Relaxed crystal structures

ZnInSnN3 (Cc), relaxed in r2SCAN+rVV10:
{"group": "Cc", "cell": {"a": 10.295, "b": 5.914, "c": 5.537, "beta": 89.97}, "sites": [["In", "4a", 0, 0.1729, 0], ["Zn", "4a", 0.3381, 0.1605, 0.003], ["Sn", "4a", 0.6748, 0.1736, -0.0021], ["N", "4a", 0.0037, 0.1769, 0.3908], ["N", "4a", 0.3324, 0.1569, 0.369], ["N", "4a", 0.6768, 0.1599, 0.3749]]}

ZnGaGeN3 (Cc), relaxed in r2SCAN+rVV10:
{"group": "Cc", "cell": {"a": 9.537, "b": 5.515, "c": 5.157, "beta": 89.95}, "sites": [["Ga", "4a", 0, 0.165, 0], ["Zn", "4a", 0.3344, 0.1633, -0.0005], ["Ge", "4a", 0.6679, 0.1664, -0.0054], ["N", "4a", 0.0127, 0.1656, 0.3759], ["N", "4a", 0.3295, 0.1862, 0.3901], ["N", "4a", 0.6595, 0.15, 0.3601]]}

Zn2In3Sn2N7 (P3), relaxed in r2SCAN+rVV10:
{"group": "P3", "cell": {"a": 9.103, "c": 5.582}, "sites": [["Zn", "1a", 0, 0, 0.01], ["Zn", "3d", 0.1761, 0.9604, 0.4965], ["In", "3d", 0.1473, 0.731, 0.0015], ["In", "3d", 0.472, 0.3811, 0.4947], ["Sn", "3d", 0.8628, 0.282, 0.0057], ["Sn", "1b", "1/3", "2/3", 0.4981], ["N", "1a", 0, 0, 0.364], ["N", "3d", 0.1532, 0.7262, 0.3877], ["N", "3d", 0.8629, 0.2844, 0.3744], ["N", "1b", "1/3", "2/3", 0.8715], ["N", "3d", 0.1925, 0.9662, 0.8624], ["N", "3d", 0.4812, 0.3806, 0.8876]]}

ZnSnN2 (P31m), relaxed in r2SCAN+rVV10:
{"group": "P31m", "cell": {"a": 11.659, "c": 5.465}, "sites": [["Zn", "1a", 0, 0, 0.012], ["Zn", "2b", "1/3", "2/3", 0.9989], ["Zn", "3c", 0.503, 0, 0.0043], ["Zn", "3c", 0.1541, 0, 0.5008], ["Zn", "3c", 0.6707, 0, 0.5048], ["Sn", "6d", 0.1655, 0.3312, 0.0047], ["Sn", "6d", 0.5029, 0.6656, 0.5067], ["N", "1a", 0, 0, 0.3703], ["N", "2b", "1/3", "2/3", 0.3801], ["N", "3c", 0.5035, 0, 0.3791], ["N", "6d", 0.1671, 0.3337, 0.3833], ["N", "3c", 0.1662, 0, 0.8743], ["N", "3c", 0.6666, 0, 0.8786], ["N", "6d", 0.4988, 0.6658, 0.8849]]}

ZnSnP2 (P31m), relaxed in r2SCAN+rVV10:
{"group": "P31m", "cell": {"a": 13.758, "c": 6.557}, "sites": [["Zn", "1a", 0, 0, 0.015], ["Zn", "2b", "1/3", "2/3", -0.0205], ["Zn", "3c", 0.4994, 0, -0.0088], ["Zn", "3c", 0.1575, 0, 0.4873], ["Zn", "3c", 0.6666, 0, 0.4938], ["Sn", "6d", 0.1645, 0.3302, -0.0079], ["Sn", "6d", 0.5061, 0.6687, 0.4935], ["P", "1a", 0, 0, 0.3654], ["P", "2b", "1/3", "2/3", 0.3479], ["P", "3c", 0.5076, 0, 0.3538], ["P", "6d", 0.1658, 0.3232, 0.3769], ["P", "3c", 0.1565, 0, 0.852], ["P", "3c", 0.6595, 0, 0.8556], ["P", "6d", 0.4942, 0.6605, 0.8768]]}

Zn5In2Sn5N12 (Cm), relaxed in r2SCAN+rVV10:
{"group": "Cm", "cell": {"a": 11.762, "b": 20.376, "c": 5.503, "beta": 90.02}, "sites": [["Zn", "2a", 0, 0, 0.012], ["Zn", "4b", -0.003, 0.3316, 1.0007], ["Zn", "4b", 0.7482, 0.2524, 0.0018], ["Zn", "2a", 0.1499, 0, 0.4939], ["Zn", "4b", 0.9286, 0.0795, 0.4993], ["Zn", "4b", 0.6627, 0.336, 0.4996], ["In", "2a", 0.4969, 0, 0.0047], ["In", "2a", 0.675, 0, 0.499], ["In", "4b", 0.4071, 0.0846, 0.5021], ["Sn", "4b", 0.001, 0.1672, 0.0023], ["Sn", "4b", 0.7575, 0.0875, 0.0023], ["Sn", "4b", 0.2422, 0.083, 0.0048], ["Sn", "4b", 0.1649, 0.3289, 0.5042], ["Sn", "4b", 0.4125, 0.252, 0.5031], ["N", "2a", -0.0078, 0, 0.3686], ["N", "4b", 0, 0.3294, 0.375], ["N", "2a", 0.5021, 0, 0.3938], ["N", "4b", 0.7478, 0.2527, 0.3752], ["N", "4b", -0.0017, 0.1671, 0.3787], ["N", "4b", 0.7521, 0.0892, 0.3789], ["N", "4b", 0.238, 0.0828, 0.3773], ["N", "2a", 0.1629, 0, 0.8686], ["N", "4b", 0.9195, 0.0841, 0.8718], ["N", "2a", 0.6765, 0, 0.8955], ["N", "4b", 0.6651, 0.3324, 0.8725], ["N", "4b", 0.1639, 0.3328, 0.8814], ["N", "4b", 0.4115, 0.0874, 0.8932], ["N", "4b", 0.4143, 0.2503, 0.88]]}

Cd4ZnO5 (I4/m), relaxed in r2SCAN+rVV10:
{"group": "I4/m", "cell": {"a": 7.271, "c": 4.632}, "sites": [["Zn", "2a", 0, 0, 0], ["Cd", "8h", 0.2024, 0.4018, 0], ["O", "2b", 0, 0, 0.5], ["O", "8h", 0.2819, 0.0883, 0]]}

Cd32O31F (Pm-3m), no spin, relaxed in r2SCAN+rVV10:
{"group": "Pm-3m", "cell": {"a": 9.395}, "sites": [["F", "1a", 0, 0, 0], ["O", "1b", 0.5, 0.5, 0.5], ["O", "3c", 0, 0.5, 0.5], ["O", "3d", 0.5, 0, 0], ["O", "12i", 0, 0.2469, 0.2469], ["O", "12j", 0.5, 0.2492, 0.2492], ["Cd", "6e", 0.2586, 0, 0], ["Cd", "6f", 0.2505, 0.5, 0.5], ["Cd", "8g", 0.25, 0.25, 0.25], ["Cd", "12h", 0.2512, 0.5, 0]]}

Cd4ZnO5 (Cmc21), relaxed in r2SCAN+rVV10:
{"group": "Cmc2_1", "cell": {"a": 3.289, "b": 32.481, "c": 4.755}, "sites": [["Zn", "4a", 0, 0.03, 0.3], ["Cd", "4a", 0, 0.1229, 0.2701], ["Cd", "4a", 0, 0.2244, 0.2691], ["Cd", "4a", 0, 0.3262, 0.2692], ["Cd", "4a", 0, 0.4285, 0.2764], ["O", "4a", 0, 0.973, 0.2166], ["O", "4a", 0, 0.5689, 0.26], ["O", "4a", 0, 0.6731, 0.2689], ["O", "4a", 0, 0.7751, 0.269], ["O", "4a", 0, 0.8764, 0.2682]]}

Cd3ZnO4 (Pmn21), relaxed in r2SCAN:
{"group": "Pmn2_1", "cell": {"a": 3.301, "b": 25.791, "c": 4.798}, "sites": [["Zn", "2a", 0, 0.9819, 0.3089], ["Zn", "2a", 0, 0.9058, 0.813], ["Cd", "2a", 0, 0.7888, 0.7795], ["Cd", "2a", 0, 0.6606, 0.7784], ["Cd", "2a", 0, 0.5322, 0.7784], ["Cd", "2a", 0, 0.4038, 0.7784], ["Cd", "2a", 0, 0.2755, 0.7785], ["Cd", "2a", 0, 0.1464, 0.7863], ["O", "2a", 0, 0.9092, 0.2246], ["O", "2a", 0, 0.9789, 0.7241], ["O", "2a", 0, 0.1424, 0.2673], ["O", "2a", 0, 0.2745, 0.278], ["O", "2a", 0, 0.4034, 0.2781], ["O", "2a", 0, 0.5319, 0.2781], ["O", "2a", 0, 0.6602, 0.2781], ["O", "2a", 0, 0.7876, 0.2771]]}

Cd3ZnO4 (Pmn21), relaxed in r2SCAN+rVV10:
{"group": "Pmn2_1", "cell": {"a": 3.291, "b": 25.741, "c": 4.764}, "sites": [["Zn", "2a", 0, 0.9817, 0.3089], ["Zn", "2a", 0, 0.9057, 0.8125], ["Cd", "2a", 0, 0.7886, 0.7804], ["Cd", "2a", 0, 0.6605, 0.7794], ["Cd", "2a", 0, 0.5322, 0.7794], ["Cd", "2a", 0, 0.4039, 0.7794], ["Cd", "2a", 0, 0.2757, 0.7795], ["Cd", "2a", 0, 0.1468, 0.7867], ["O", "2a", 0, 0.909, 0.2279], ["O", "2a", 0, 0.9788, 0.727], ["O", "2a", 0, 0.1427, 0.2694], ["O", "2a", 0, 0.2747, 0.2792], ["O", "2a", 0, 0.4035, 0.2793], ["O", "2a", 0, 0.5319, 0.2793], ["O", "2a", 0, 0.66, 0.2793], ["O", "2a", 0, 0.7875, 0.2785]]}

Zn5In2Sn5N12 (Pc), relaxed in r2SCAN+rVV10:
{"group": "Pn", "cell": {"a": 6.773, "b": 17.657, "c": 5.498, "beta": 90}, "sites": [["In", "2a", 0, 0.943, 0], ["In", "2a", 0.5017, 0.9438, -0.0006], ["Zn", "2a", 0.2506, 0.1163, -0.0004], ["Sn", "2a", 0.7528, 0.1178, 0.0015], ["Zn", "2a", 0.0003, 0.2807, -0.0021], ["Sn", "2a", 0.4998, 0.2819, -0.0008], ["Zn", "2a", 0.2498, 0.4445, -0.0018], ["Sn", "2a", 0.75, 0.4464, -0.0015], ["Zn", "2a", -0.0001, 0.6087, -0.0017], ["Sn", "2a", 0.4991, 0.6103, -0.0016], ["Zn", "2a", 0.2499, 0.7726, -0.0011], ["Sn", "2a", 0.7487, 0.7741, -0.0016], ["N", "2a", 0.001, 0.9393, 0.3915], ["N", "2a", 0.5024, 0.9396, 0.3908], ["N", "2a", 0.2501, 0.1174, 0.3681], ["N", "2a", 0.7513, 0.1182, 0.3759], ["N", "2a", -0.0017, 0.28, 0.3716], ["N", "2a", 0.5001, 0.2812, 0.377], ["N", "2a", 0.2502, 0.4439, 0.3721], ["N", "2a", 0.7489, 0.4451, 0.3764], ["N", "2a", -0.0007, 0.6083, 0.3723], ["N", "2a", 0.5005, 0.609, 0.3763], ["N", "2a", 0.2514, 0.7726, 0.3723], ["N", "2a", 0.749, 0.7735, 0.3762]]}
